Relaxed structures: amorphous Mo40W34Zr26

A learned potential made each cell by melting and quenching, and DFT then relaxed it at 0 K.

A cell of the glass, with its volume free (Mo40W34Zr26), relaxed in r2SCAN:
100
Lattice="12.1441 0 0 0 12.1441 0 0 0 12.1441" pbc="T T T"
Mo 12.109 11.9 0.06
W 10.474 9.809 0.415
Mo 8.534 3.095 0.451
W 2.601 11.546 0.57
W 6.711 1.115 0.714
Mo 2.519 7.14 0.719
Mo 10.971 2.275 0.763
Zr 0.491 4.858 0.839
W 4.043 1.711 0.998
W 9.945 5.293 1.039
Mo 11.543 7.629 1.391
Mo 5.25 11.136 1.407
Mo 7.421 5.694 1.52
W 4.609 6.523 2.101
Mo 0.897 10.147 2.129
Zr 5.881 3.678 2.229
Mo 2.665 4.334 2.201
Mo 6.32 8.435 2.25
Mo 3.421 9.128 2.256
Zr 8.147 10.615 2.323
Zr 1.033 1.499 2.434
Mo 10.806 11.955 2.402
Mo 8.891 7.369 2.854
Zr 8.561 1.628 3.012
Mo 10.799 3.265 3.05
Mo 3.231 11.954 3.114
W 5.866 0.859 3.222
W 11.184 5.989 3.464
Zr 1.734 7.148 3.53
Mo 3.646 2.384 3.624
Mo 8.656 4.585 3.74
Zr 10.784 8.972 3.746
Mo 5.406 10.354 3.948
W 4.09 4.925 4.245
W 6.705 6.14 4.248
Mo 1.228 4.07 4.342
Mo 0.454 11.302 4.464
W 7.524 8.917 4.74
Mo 2.749 10.108 4.712
W 4.568 7.655 4.796
Mo 6.299 3.008 4.907
W 11.551 1.787 5.025
Zr 9.759 11.479 4.971
W 4.372 0.333 5.546
Mo 1.864 1.134 5.458
W 10.674 4.367 5.569
W 9.427 6.951 5.727
Mo 9.059 2.115 5.843
Zr 7.112 12.01 5.812
Mo 12.099 6.618 5.908
W 2.55 5.827 6.146
W 12.016 9.405 6.295
Zr 3.558 2.96 6.479
Mo 5.225 5.11 6.532
Mo 2.34 8.445 6.54
W 6.784 7.202 6.767
Zr 5.26 9.814 6.764
Zr 8.13 4.602 6.925
Mo 0.834 3.896 6.988
Zr 11.715 0.082 7.223
W 2.293 11.149 7.191
Zr 8.721 9.538 7.259
Zr 6.318 2.321 7.687
W 10.77 2.74 7.873
W 4.211 7.314 7.851
W 4.382 0.291 8.229
W 11.049 8.092 8.218
W 10.685 5.326 8.259
Mo 1.102 6.403 8.403
Zr 8.965 0.397 8.478
Mo 1.656 1.731 8.466
W 3.222 4.73 8.715
Mo 8.687 7.014 8.801
Mo 1.426 8.933 8.856
Zr 5.98 5.189 9.231
Mo 6.528 11.108 9.188
W 3.796 9.847 9.261
Zr 6.389 8.306 9.477
W 8.602 3.051 9.583
Zr 11.318 10.62 9.696
W 1.004 4.245 9.829
Mo 3.9 2.374 9.862
Mo 1.901 11.749 9.897
Mo 11.487 1.39 9.992
W 8.965 9.595 10.164
Mo 6.648 1.332 10.274
W 3.348 7.047 10.306
Mo 10.85 3.823 10.756
W 8.442 5.332 10.791
Zr 11.16 6.972 10.842
W 4.484 0.017 11.047
W 6.233 3.538 11.472
Zr 1.584 2.092 11.59
Zr 1.281 9.233 11.597
Zr 9.296 0.253 11.721
Zr 3.541 4.449 11.731
Mo 7.187 10.604 11.732
Mo 5.548 6.326 11.852
Zr 4.725 9.084 11.878
Zr 8.3 7.818 12.133

A cell of the glass, with its volume free (Mo40W34Zr26), relaxed in r2SCAN:
100
Lattice="12.1633 0 0 0 12.1633 0 0 0 12.1633" pbc="T T T"
Mo 2.907 3.283 0.266
W 6.567 9.288 0.542
Zr 4.003 11.328 0.798
Mo 5.548 6.852 0.902
W 6.843 0.049 1.094
Zr 1.285 9.772 1.173
Mo 9.272 0.924 1.327
W 0.836 4.698 1.327
Zr 8.337 6.017 1.356
Mo 10.422 10.392 1.383
W 11.035 2.705 1.495
Mo 2.767 6.495 1.532
W 5.221 4.38 1.566
W 1.608 1.647 1.743
W 7.488 3.013 1.875
Zr 11.509 7.394 1.965
Mo 4.066 8.798 2.131
W 8.597 8.919 2.213
Zr 4.538 1.452 2.426
Mo 10.423 4.827 2.805
W 2.806 3.859 2.901
Mo 5.954 10.717 2.956
Mo 6.614 7.64 3.106
Zr 11.709 0.228 3.245
Mo 8.747 11.411 3.274
Zr 2.704 11.205 3.503
Mo 7.136 1.188 3.743
Zr 4.326 6.176 3.825
Mo 1.932 8.472 3.762
Mo 1.115 6.015 3.918
W 10.812 9.501 3.907
Zr 0.231 3.264 4.008
Mo 7.147 4.751 4.118
Zr 9.429 2.668 4.266
Mo 5.046 3.208 4.361
Zr 9.315 6.796 4.577
Mo 4.914 9.049 4.563
W 2.369 1.677 4.772
W 7.939 9.28 5.003
W 4.624 0.572 5.235
Mo 12.089 7.659 5.436
W 2.55 4.504 5.497
W 6.763 11.446 5.747
W 6.43 6.888 5.77
Zr 0.576 10.54 5.786
Zr 9.672 11.892 5.765
W 11.176 4.787 5.989
Mo 0.037 1.213 6.108
Mo 3.463 10.455 6.089
Zr 3.045 7.545 6.34
Mo 5.201 4.743 6.418
Zr 7.028 2.319 6.551
W 10.17 9.165 6.57
W 8.618 4.879 6.867
W 3.924 2.508 6.955
W 5.741 9.338 7.067
Mo 1.098 3.212 7.248
Zr 10.101 2.217 7.374
W 0.834 6.006 7.527
W 10.428 6.757 7.596
Zr 2.136 0.158 7.709
W 7.889 7.663 7.693
Mo 8.196 10.54 7.823
Mo 0.365 8.812 8.039
Zr 5.203 0 8.173
Mo 3.315 4.886 8.212
W 6.588 5.401 8.609
Mo 5.013 7.387 8.649
Mo 3.537 9.777 8.628
Zr 11.06 11.404 8.727
W 7.97 0.678 8.884
Mo 8.327 3.404 9.2
Zr 11.069 4.332 9.178
W 0.398 1.71 9.253
Zr 5.605 2.835 9.349
W 2.379 7.351 9.289
Mo 9.622 8.818 9.299
Mo 2.902 2.665 9.595
W 6.522 9.674 9.693
W 11.759 7.198 9.931
Mo 9 5.93 10.041
Mo 1.472 9.899 10.215
Mo 1.395 4.948 10.339
Mo 10.118 1.62 10.416
W 6.863 7.251 10.706
Mo 5.822 11.915 10.838
Zr 2.639 0.382 10.862
Zr 4.187 5.464 10.9
Zr 8.783 11.101 11.172
Zr 4.051 8.747 11.282
Mo 11.44 9.427 11.256
W 7.634 1.817 11.396
Mo 0.413 2.865 11.461
W 6.841 4.577 11.498
Mo 1.386 7.218 11.791
W 9.32 8.148 11.79
Mo 9.389 3.73 11.897
Mo 11.064 5.563 11.931
Zr 11.89 0.109 12.012
Mo 5.194 2.211 12.019

A cell of the glass, with its volume free (Mo40W34Zr26), relaxed in r2SCAN:
100
Lattice="12.1551 0 0 0 12.1551 0 0 0 12.1551" pbc="T T T"
Mo 3.821 7.017 0.045
Mo 11.462 0.063 0.473
Zr 8.079 3.582 0.733
Zr 3.394 1.612 0.752
W 2.199 9.044 0.973
Zr 6.766 10.476 1.138
Mo 0.776 2.016 1.177
Zr 10.2 6.029 1.153
W 6.16 7.38 1.325
Mo 8.597 8.327 1.267
Mo 11.239 8.995 1.337
Mo 8.981 0.777 1.462
W 10.712 3.028 1.531
W 3.848 11.085 1.522
Mo 0.619 4.878 1.815
Zr 6.131 1.269 1.965
Zr 5.155 4.431 1.965
Mo 0.835 10.997 2.055
Mo 2.924 6.253 2.404
Mo 4.434 8.674 2.63
Mo 9.616 10.472 2.55
W 2.524 3.503 2.871
Mo 7.79 6.003 2.854
W 2.47 0.67 3.288
Zr 0.816 7.717 3.356
Zr 10.873 0.551 3.561
Mo 0.095 2.864 3.722
W 7.154 9.105 3.734
Zr 8.673 2.711 3.826
Mo 10.727 5.114 3.753
Mo 7.859 11.83 3.795
Zr 9.906 7.85 3.85
W 2.725 10.094 3.933
W 5.253 11.158 3.86
W 4.427 2.149 4.099
Mo 5.737 6.741 4.074
Mo 11.914 10.09 4.411
Mo 6.353 3.851 4.573
W 3.934 4.768 4.791
W 1.201 5.256 4.812
Mo 0.994 0.068 5.101
Mo 3.205 7.354 5.152
W 8.444 5.388 5.271
Mo 6.486 1.208 5.401
W 9.358 10.325 5.375
Mo 4.946 9.076 5.717
Zr 1.811 2.703 5.94
Mo 7.889 7.949 5.938
Zr 10.768 3.205 5.965
W 11.016 6.33 6.09
Zr 3.701 12.097 6.082
W 8.826 0.688 6.336
W 1.858 9.825 6.349
W 11.165 8.911 6.646
Zr 6.854 10.766 6.662
Zr 5.868 5.966 6.898
Zr 4.566 2.779 7.001
W 1.228 7.286 6.987
Zr 11.385 11.875 7.017
Zr 7.709 3.213 7.246
W 3.054 5.287 7.286
Mo 0.27 4.835 7.73
Mo 9.343 5.306 7.851
Mo 3.57 8.082 7.881
W 1.709 0.563 8.277
Mo 8.832 7.899 8.335
W 6.175 8.519 8.406
Mo 0.928 9.968 8.695
Zr 6.29 0.995 8.781
Zr 11.008 2.618 8.758
Zr 4.088 10.741 8.76
W 2.072 3.351 8.898
W 9.008 0.426 9.025
W 10.156 10.005 8.992
Mo 5.227 3.993 9.245
Zr 11.658 7.22 9.166
Mo 7.508 5.933 9.597
Mo 2.143 5.901 9.67
W 4.747 6.523 9.712
W 3.658 1.545 9.848
Mo 7.015 10.554 9.898
Mo 11.578 11.999 9.911
Mo 8.043 3.153 10.056
W 2.373 8.46 10.246
Mo 9.889 5.137 10.461
Mo 1.032 1.827 10.784
W 9.793 7.856 11.016
W 0.042 4.155 11.122
Mo 7.125 8.215 11.062
W 12.096 9.529 11.127
Zr 2.187 11.351 11.195
Mo 10.092 1.894 11.304
W 5.091 12.02 11.363
W 7.573 0.793 11.469
W 5.628 2.646 11.454
Mo 4.673 9.345 11.514
Mo 6.211 5.344 11.587
Zr 9.39 10.717 11.615
Zr 2.977 4.278 11.807
Zr 0.742 6.862 12.121

A cell of the glass, with its volume free (Mo40W34Zr26), relaxed in r2SCAN:
100
Lattice="12.1774 0 0 0 12.1774 0 0 0 12.1774" pbc="T T T"
Zr 1.191 8.38 0.155
Mo 5.442 10.438 0.214
Mo 0.259 11.034 0.237
Mo 9.883 11.582 0.168
W 4.151 8.176 0.434
Mo 2.972 5.79 0.637
W 11.496 1.342 0.825
Mo 8.945 3.041 0.751
Mo 7.177 4.979 1.045
W 6.869 7.936 1.003
Mo 4.794 3.905 1.16
Zr 1.708 3.269 1.438
W 9.455 5.875 1.489
Zr 10.182 8.743 1.673
W 2.062 0.532 1.891
Zr 6.702 1.856 1.893
Zr 0.329 6.093 1.982
Mo 7.5 10.589 2.187
W 2.554 10.186 2.297
W 5.227 6.206 2.394
Mo 10.786 3.611 2.478
Mo 4.852 11.522 2.48
Zr 9.409 0.753 2.66
Mo 11.817 11.127 2.678
W 4.22 2.001 2.79
W 2.836 7.49 2.814
Mo 5.189 8.922 2.813
Mo 3.055 4.89 3.441
W 12.154 1.484 3.45
W 0.561 8.782 3.573
Zr 7.811 4.405 3.665
Zr 7.888 7.576 3.756
Mo 8.896 10.298 4.03
Mo 0.556 4.153 4.149
W 10.68 6.052 4.072
W 2.364 2.25 4.422
Zr 7.189 0.865 4.675
Mo 4.222 0.232 4.846
W 3.214 9.358 4.82
Mo 1.698 11.771 4.919
W 10.561 8.531 4.957
Zr 10.015 2.841 5.052
W 1.355 6.725 5.052
Zr 5.124 3.356 5.152
Zr 6.181 10.166 5.22
Zr 4.41 6.758 5.311
Zr 10.873 11.618 5.326
W 0.335 2.009 6.14
Mo 6.817 5.876 6.074
Mo 0.9 9.56 6.147
W 9.27 5.851 6.304
Mo 2.557 4.164 6.396
W 11.978 4.737 6.538
Mo 8.501 8.548 6.539
W 7.56 3.472 6.588
Mo 5.952 0.913 6.915
Mo 11.679 7.286 6.996
Mo 3.107 1.684 7.056
W 8.199 11.292 7.064
Zr 3.61 10.982 7.285
Mo 2.596 8.068 7.398
Mo 5.611 8.684 7.427
Mo 0.807 12.035 7.526
Mo 9.982 3.444 7.707
W 10.464 0.83 7.763
Zr 10.811 9.948 7.934
Mo 1.656 5.696 8.224
Zr 5.514 3.941 8.264
W 4.576 6.642 8.37
Mo 7.797 1.607 8.626
W 7.251 6.562 8.56
Zr 0.775 2.69 8.809
W 9.825 7.085 8.928
W 8.187 9.158 9.039
W 4.932 1.469 9.201
W 11.319 4.933 9.315
Zr 1.306 9.921 9.405
Zr 6.081 11.138 9.403
W 0.211 7.489 9.556
W 2.685 0.265 9.654
W 9.092 11.553 9.687
Mo 3.835 9.415 9.825
Mo 11.871 12.029 10.067
Zr 3.282 3.702 10.309
Zr 8.56 4.575 10.287
W 2.894 7.085 10.347
Zr 10.13 1.97 10.385
Mo 5.959 8.359 10.43
W 10.698 9.268 10.796
Mo 6.445 2.926 11.083
Mo 1.091 5.221 11.141
Zr 5.583 5.713 11.168
W 8.408 7.275 11.217
Mo 1.318 1.614 11.422
Zr 7.405 0.542 11.648
Mo 10.909 6.65 11.663
Mo 8.058 9.881 11.67
Mo 2.887 11.019 11.993
Zr 4.303 1.287 12.1
Mo 11.219 4.007 12.085

A cell of the glass, with its volume free (Mo40W34Zr26), relaxed in r2SCAN:
100
Lattice="12.1585 0 0 0 12.1585 0 0 0 12.1585" pbc="T T T"
W 2.598 2.846 0.036
W 7.829 2.109 0.183
Zr 1.963 10.029 0.273
Zr 9.214 4.389 0.507
Mo 9.506 8.421 0.577
W 6.343 4.677 0.705
W 3.692 5.145 0.668
Mo 12.133 2.791 0.863
Zr 4.76 7.726 0.978
W 7.051 9.588 1.052
Mo 9.276 11.345 1.161
W 5.163 1.775 1.274
W 1.785 7.187 1.262
Zr 11.168 6.091 1.479
Mo 11.993 12.134 1.523
Zr 4.556 10.915 1.769
Mo 7.721 7.051 2.018
Zr 2.359 1.073 2.126
W 9.804 1.988 2.149
Zr 11.724 9.18 2.139
W 1.373 4.482 2.25
Mo 7.077 2.956 2.696
W 5.719 5.72 2.984
Zr 7.329 12.007 3.088
Mo 8.6 4.864 3.211
Zr 3.892 3.702 3.255
Mo 5.733 9.013 3.304
W 3.234 6.597 3.387
Mo 2.378 9.12 3.456
Zr 8.794 9.393 3.5
W 10.41 11.784 3.526
Mo 11.977 1.953 3.612
W 0.561 6.845 3.728
Mo 1.091 11.326 3.813
Mo 5.378 1.504 3.941
W 11.245 4.409 3.954
W 10.044 6.947 4.004
Zr 4.046 11.472 4.788
Zr 9.109 2.145 4.897
Zr 7.129 7.132 4.924
Mo 1.566 4.701 5.014
W 6.631 3.999 5.193
Zr 11.534 9.306 5.221
Zr 1.878 1.606 5.327
W 4.256 8.677 5.439
W 6.721 10.005 5.559
W 9.086 11.2 5.733
W 11.586 0.238 5.83
Mo 9.179 5.126 5.758
W 1.83 7.735 5.79
Zr 4.254 5.762 5.893
Mo 4.449 2.735 5.968
Mo 11.612 6.335 6.253
Zr 6.712 0.766 6.466
Mo 1.731 10.647 6.545
Mo 9.118 8.253 6.709
Zr 11.437 3.298 6.842
Mo 3.593 0.681 7.369
Mo 7.012 5.665 7.368
Mo 5.897 8.159 7.43
W 8.241 3.283 7.484
W 4.832 10.515 7.477
W 9.673 1.01 7.591
Mo 10.955 10.545 7.649
Zr 2.311 3.397 7.658
Mo 1.993 6.029 7.771
Mo 2.945 8.534 7.988
Mo 12.092 8.015 8.149
W 0.813 0.55 8.225
W 9.728 5.764 8.168
Mo 5.393 3.225 8.304
Zr 7.876 10.632 8.291
Mo 4.592 5.993 8.555
W 7.726 7.642 9.112
W 0.125 5.272 9.243
Zr 5.579 0.298 9.379
Mo 2.925 10.997 9.405
W 9.969 8.894 9.634
Mo 0.645 10.064 9.62
Mo 7.999 1.462 9.729
Mo 3.059 1.701 9.714
Mo 10.529 11.97 9.69
Zr 10.128 3.231 9.823
Mo 0.594 2.615 10.006
Zr 7.546 4.624 10.068
Mo 3.067 4.46 10.17
Zr 5.367 9.485 10.454
Mo 10.105 6.294 10.579
Zr 2.726 7.381 10.616
Mo 5.331 6.155 10.815
Mo 8.22 10.465 10.949
Mo 5.278 2.835 11.112
W 1.02 0.39 11.292
Zr 12.131 7.829 11.359
W 3.779 0.183 11.649
Mo 7.56 7.251 11.616
Mo 0.887 5.07 11.718
W 11.087 10.509 11.695
W 10.452 1.216 11.837
W 6.526 12.087 12.078

A cell of the glass, with its volume free (Mo40W34Zr26), relaxed in r2SCAN:
100
Lattice="12.1725 0 0 0 12.1725 0 0 0 12.1725" pbc="T T T"
Mo 2.6 0.548 0.097
Mo 3.478 6.001 0.141
Zr 3.362 3.262 0.806
W 6.317 9.222 0.835
Zr 9.451 0.577 0.88
Mo 8.898 3.488 0.876
Zr 5.45 0.586 0.984
Zr 0.124 2.298 1.042
Mo 1.203 5.344 1.057
Mo 5.876 4.6 1.224
Mo 11.034 7.505 1.456
Zr 7.896 6.428 1.701
Zr 1.745 8.094 1.709
Zr 0.714 11.253 1.831
Zr 8.927 9.501 1.891
W 4.902 7.314 1.982
Mo 7.038 2.318 2.202
Zr 10.787 5.051 2.304
Zr 3.89 10.347 2.269
Mo 2.795 1.118 2.645
W 3.297 5.486 2.826
Mo 6.973 11.299 2.751
Mo 11.31 9.248 3.237
Zr 10.224 2.376 3.307
W 10.227 11.658 3.369
W 4.749 3.143 3.452
Zr 1.25 3.647 3.492
Mo 6.419 8.697 3.5
W 7.928 4.156 3.724
W 0.337 0.747 4.011
Mo 5.974 5.763 4.132
Mo 5.217 0.618 4.18
W 7.904 1.019 4.235
Zr 0.479 6.757 4.243
Zr 9.231 7.153 4.348
Mo 1.372 9.436 4.349
Mo 2.675 11.589 4.581
Zr 3.607 7.76 4.811
Mo 10.627 4.633 5.018
Zr 8.364 10.187 5.045
Mo 2.677 2.161 5.206
W 3.53 4.641 5.343
W 5.216 10.474 5.471
Mo 10.156 0.394 5.814
Mo 11.874 2.41 5.84
Mo 6.014 3.073 5.773
Mo 6.594 7.739 5.839
W 8.768 2.78 5.993
Zr 11.394 9.475 6.121
Mo 0.965 4.929 6.271
Mo 8.15 5.348 6.413
W 6.983 0.273 6.609
W 0.93 0.119 6.687
W 3.996 0.664 6.741
Mo 10.912 6.499 6.793
W 2.584 10.205 6.932
Mo 5.465 5.746 6.978
Mo 1.186 7.918 7.223
Mo 9.018 8.082 7.214
W 4.64 8.424 7.502
Mo 7.11 9.688 7.573
W 10.619 3.751 7.661
Mo 9.554 11.162 7.702
W 2.728 5.997 7.779
Zr 1.795 2.855 7.92
Mo 4.438 3.749 8.012
W 8.711 1.565 8.303
W 4.945 11.02 8.336
Mo 7.505 3.883 8.475
Mo 11.668 1.205 8.606
Mo 5.683 1.592 8.632
Mo 0.198 5.303 8.933
W 7.038 6.966 8.857
W 9.455 5.735 9.02
Zr 0.124 10.329 9.021
W 11.118 7.773 9.132
Zr 2.413 0.123 9.276
Mo 3.118 9.306 9.399
Mo 7.238 11.703 9.394
Mo 9.174 9.56 9.496
W 4.338 6.671 9.649
W 6.088 9.151 10.102
W 2.506 4.696 10.242
W 9.768 12.081 10.302
W 3.897 2.159 10.429
Zr 10.234 2.821 10.489
Mo 5.32 4.309 10.551
W 1.115 2.578 10.67
Zr 1.35 7.493 10.663
Zr 7.213 2.071 11.081
Mo 8.013 4.947 11.098
Mo 4.632 11.133 11.127
W 0.046 0.207 11.192
Zr 8.697 7.8 11.338
Zr 11.146 5.565 11.499
W 6.028 6.753 11.638
W 1.896 10.277 11.605
W 7.875 10.797 11.746
W 3.933 8.595 11.823
Zr 11.127 9.681 11.87
